Relaxed crystal structures

Tm5Pb2Ge2 (Cmce), relaxed in r2SCAN:
{"group": "Cmce", "cell": {"a": 15.049, "b": 7.861, "c": 7.804}, "sites": [["Tm", "4a", 0, 0, 0], ["Tm", "16g", 0.1258, 0.1642, 0.3364], ["Pb", "8d", 0.2096, 0, 0], ["Ge", "8f", 0, 0.142, 0.6418]]}

Ge2Nb2N5 (P-3m1), relaxed in r2SCAN:
{"group": "P-3m1", "cell": {"a": 3.036, "c": 13.345}, "sites": [["N", "1a", 0, 0, 0], ["Nb", "2d", "1/3", "2/3", 0.1019], ["N", "2c", 0, 0, 0.1942], ["Ge", "2c", 0, 0, 0.3339], ["N", "2d", "1/3", "2/3", 0.378]]}

Ge2Nb2N5 (P-3m1), relaxed in r2SCAN:
{"group": "P-3m1", "cell": {"a": 3.108, "c": 12.476}, "sites": [["N", "1a", 0, 0, 0], ["Nb", "2d", "1/3", "2/3", 0.0959], ["N", "2d", "2/3", "1/3", 0.1922], ["Ge", "2d", "2/3", "1/3", 0.3416], ["N", "2d", "1/3", "2/3", 0.3859]]}

Ge2Nb2N5 (P63/mmc), relaxed in r2SCAN:
{"group": "P6_3/mmc", "cell": {"a": 3.035, "c": 26.198}, "sites": [["N", "2c", "1/3", "2/3", 0.25], ["Nb", "4f", "2/3", "1/3", 0.1963], ["N", "4f", "1/3", "2/3", 0.1496], ["Ge", "4f", "1/3", "2/3", 0.0785], ["N", "4f", "2/3", "1/3", 0.0562]]}

Ge2Mo2N5 (P63/mmc), relaxed in r2SCAN:
{"group": "P6_3/mmc", "cell": {"a": 2.976, "c": 26.253}, "sites": [["N", "2c", "1/3", "2/3", 0.25], ["Mo", "4f", "2/3", "1/3", 0.1975], ["N", "4f", "1/3", "2/3", 0.1515], ["Ge", "4f", "1/3", "2/3", 0.0806], ["N", "4f", "2/3", "1/3", 0.0572]]}

Ge2Mo2N5 (R3m), relaxed in r2SCAN:
{"group": "R3m", "cell": {"a": 2.973, "c": 39.431}, "sites": [["N", "3a", 0, 0, 0.6667], ["Ge", "3a", 0, 0, 0.0154], ["N", "3a", 0, 0, 0.0628], ["Mo", "3a", 0, 0, 0.7605], ["N", "3a", 0, 0, 0.1264], ["Mo", "3a", 0, 0, 0.8307], ["N", "3a", 0, 0, 0.5279], ["Ge", "3a", 0, 0, 0.5751], ["N", "3a", 0, 0, 0.9244]]}

Mo5Ge2As2 (C2/m), relaxed in PBEsol:
{"group": "I2/m", "cell": {"a": 9.473, "b": 3.188, "c": 9.708, "beta": 89.75}, "sites": [["Mo", "2a", 0, 0, 0], ["Mo", "4i", 0.301, 0, 0.3723], ["Mo", "4i", 0.6265, 0, 0.3039], ["As", "4i", 0.0543, 0, 0.2884], ["Ge", "4i", 0.7034, 0, 0.0552]]}

Tc5Ge2As2 (C2/m), relaxed in PBEsol:
{"group": "I2/m", "cell": {"a": 9.432, "b": 3.087, "c": 9.652, "beta": 89.38}, "sites": [["Tc", "2a", 0, 0, 0], ["Tc", "4i", 0.2978, 0, 0.3777], ["Tc", "4i", 0.6165, 0, 0.2981], ["As", "4i", 0.0603, 0, 0.2864], ["Ge", "4i", 0.7114, 0, 0.0605]]}

Mo2Tc5Ge2 (I4/mmm), relaxed in r2SCAN:
{"group": "I4/mmm", "cell": {"a": 3.069, "c": 27.509}, "sites": [["Tc", "2a", 0, 0, 0], ["Mo", "4e", 0, 0, 0.4434], ["Tc", "4e", 0, 0, 0.1128], ["Ge", "4e", 0, 0, 0.333], ["Tc", "4e", 0, 0, 0.2204]]}

Mo2Tc5Ge2 (P3m1), relaxed in r2SCAN:
{"group": "P3m1", "cell": {"a": 4.332, "c": 7.972}, "sites": [["Tc", "1a", 0, 0, 0], ["Ge", "1b", "1/3", "2/3", 0.0979], ["Tc", "1c", "2/3", "1/3", 0.216], ["Mo", "1a", 0, 0, 0.3322], ["Tc", "1b", "1/3", "2/3", 0.4269], ["Tc", "1c", "2/3", "1/3", 0.5475], ["Ge", "1a", 0, 0, 0.6697], ["Tc", "1b", "1/3", "2/3", 0.7683], ["Mo", "1c", "2/3", "1/3", 0.8726]]}

Ta2Tc5Ge2 (P3m1), relaxed in r2SCAN:
{"group": "P3m1", "cell": {"a": 4.348, "c": 8.136}, "sites": [["Tc", "1a", 0, 0, 0], ["Ge", "1b", "1/3", "2/3", 0.101], ["Tc", "1c", "2/3", "1/3", 0.2255], ["Ta", "1a", 0, 0, 0.3274], ["Tc", "1b", "1/3", "2/3", 0.4407], ["Tc", "1c", "2/3", "1/3", 0.5485], ["Ge", "1a", 0, 0, 0.6729], ["Tc", "1b", "1/3", "2/3", 0.7683], ["Ta", "1c", "2/3", "1/3", 0.8846]]}

Ti2Tc5Ge2 (P3m1), relaxed in PBEsol:
{"group": "P3m1", "cell": {"a": 4.261, "c": 8.028}, "sites": [["Tc", "1a", 0, 0, 0], ["Ge", "1b", "1/3", "2/3", 0.1017], ["Tc", "1c", "2/3", "1/3", 0.2271], ["Ti", "1a", 0, 0, 0.3224], ["Tc", "1b", "1/3", "2/3", 0.4414], ["Tc", "1c", "2/3", "1/3", 0.5486], ["Ge", "1a", 0, 0, 0.6761], ["Tc", "1b", "1/3", "2/3", 0.7691], ["Ti", "1c", "2/3", "1/3", 0.8893]]}

Ta2Tc5Ge2 (I4/mmm), relaxed in r2SCAN:
{"group": "I4/mmm", "cell": {"a": 3.116, "c": 27.544}, "sites": [["Tc", "2a", 0, 0, 0], ["Ta", "4e", 0, 0, 0.4416], ["Tc", "4e", 0, 0, 0.1154], ["Ge", "4e", 0, 0, 0.3331], ["Tc", "4e", 0, 0, 0.2214]]}

Mo2Tc5Ge2 (Cmcm), relaxed in r2SCAN:
{"group": "Cmcm", "cell": {"a": 4.312, "b": 27.843, "c": 4.316}, "sites": [["Tc", "4c", 0, 0.0278, 0.25], ["Tc", "4c", 0, 0.1385, 0.25], ["Tc", "4c", 0, 0.25, 0.25], ["Tc", "4c", 0, 0.3614, 0.25], ["Tc", "4c", 0, 0.4714, 0.25], ["Ge", "4c", 0, 0.584, 0.25], ["Mo", "4c", 0, 0.6954, 0.25], ["Ge", "4c", 0, 0.8045, 0.25], ["Mo", "4c", 0, 0.9131, 0.25]]}

W2Tc5Ge2 (Cmcm), relaxed in r2SCAN:
{"group": "Cmcm", "cell": {"a": 4.32, "b": 27.892, "c": 4.321}, "sites": [["Tc", "4c", 0, 0.0295, 0.25], ["Tc", "4c", 0, 0.1394, 0.25], ["Tc", "4c", 0, 0.2503, 0.25], ["Tc", "4c", 0, 0.3612, 0.25], ["Tc", "4c", 0, 0.4707, 0.25], ["Ge", "4c", 0, 0.5843, 0.25], ["W", "4c", 0, 0.6951, 0.25], ["Ge", "4c", 0, 0.8049, 0.25], ["W", "4c", 0, 0.9151, 0.25]]}

W2Tc5Ge2 (P3m1), relaxed in PBEsol:
{"group": "P3m1", "cell": {"a": 4.322, "c": 7.949}, "sites": [["Tc", "1a", 0, 0, 0], ["Ge", "1b", "1/3", "2/3", 0.0984], ["Tc", "1c", "2/3", "1/3", 0.2178], ["W", "1a", 0, 0, 0.3348], ["Tc", "1b", "1/3", "2/3", 0.4261], ["Tc", "1c", "2/3", "1/3", 0.5527], ["Ge", "1a", 0, 0, 0.6697], ["Tc", "1b", "1/3", "2/3", 0.7683], ["W", "1c", "2/3", "1/3", 0.8805]]}

W2Tc5Ge2 (I4/mmm), relaxed in PBEsol:
{"group": "I4/mmm", "cell": {"a": 3.057, "c": 27.495}, "sites": [["Tc", "2a", 0, 0, 0], ["W", "4e", 0, 0, 0.4433], ["Tc", "4e", 0, 0, 0.1128], ["Ge", "4e", 0, 0, 0.3325], ["Tc", "4e", 0, 0, 0.2203]]}

W2Tc5Ge2 (I4/mmm), relaxed in r2SCAN:
{"group": "I4/mmm", "cell": {"a": 3.073, "c": 27.555}, "sites": [["Tc", "2a", 0, 0, 0], ["W", "4e", 0, 0, 0.4428], ["Tc", "4e", 0, 0, 0.1128], ["Ge", "4e", 0, 0, 0.3322], ["Tc", "4e", 0, 0, 0.2201]]}

W2Tc5Ge2 (I4mm), relaxed in r2SCAN:
{"group": "I4mm", "cell": {"a": 3.068, "c": 27.686}, "sites": [["Tc", "2a", 0, 0, 0], ["Ge", "2a", 0, 0, 0.5547], ["Tc", "2a", 0, 0, 0.107], ["Tc", "2a", 0, 0, 0.666], ["Ge", "2a", 0, 0, 0.2197], ["Tc", "2a", 0, 0, 0.7713], ["Tc", "2a", 0, 0, 0.3312], ["W", "2a", 0, 0, 0.8857], ["W", "2a", 0, 0, 0.4439]]}
